Relaxed crystal structures

Li2Mn3AlO8 (C2/m), relaxed in r2SCAN+U:
{"group": "C2/m", "cell": {"a": 9.892, "b": 5.705, "c": 5.7, "beta": 122.36}, "sites": [["Li", "4i", 0.3875, 0, 0.1317], ["Mn", "2a", 0, 0, 0], ["Mn", "4f", 0.25, 0.25, 0.5], ["Al", "2c", 0, 0, 0.5], ["O", "4i", 0.2309, 0, 0.7083], ["O", "4i", 0.2599, 0, 0.2919], ["O", "8j", 0.0214, 0.2232, 0.2736]]}
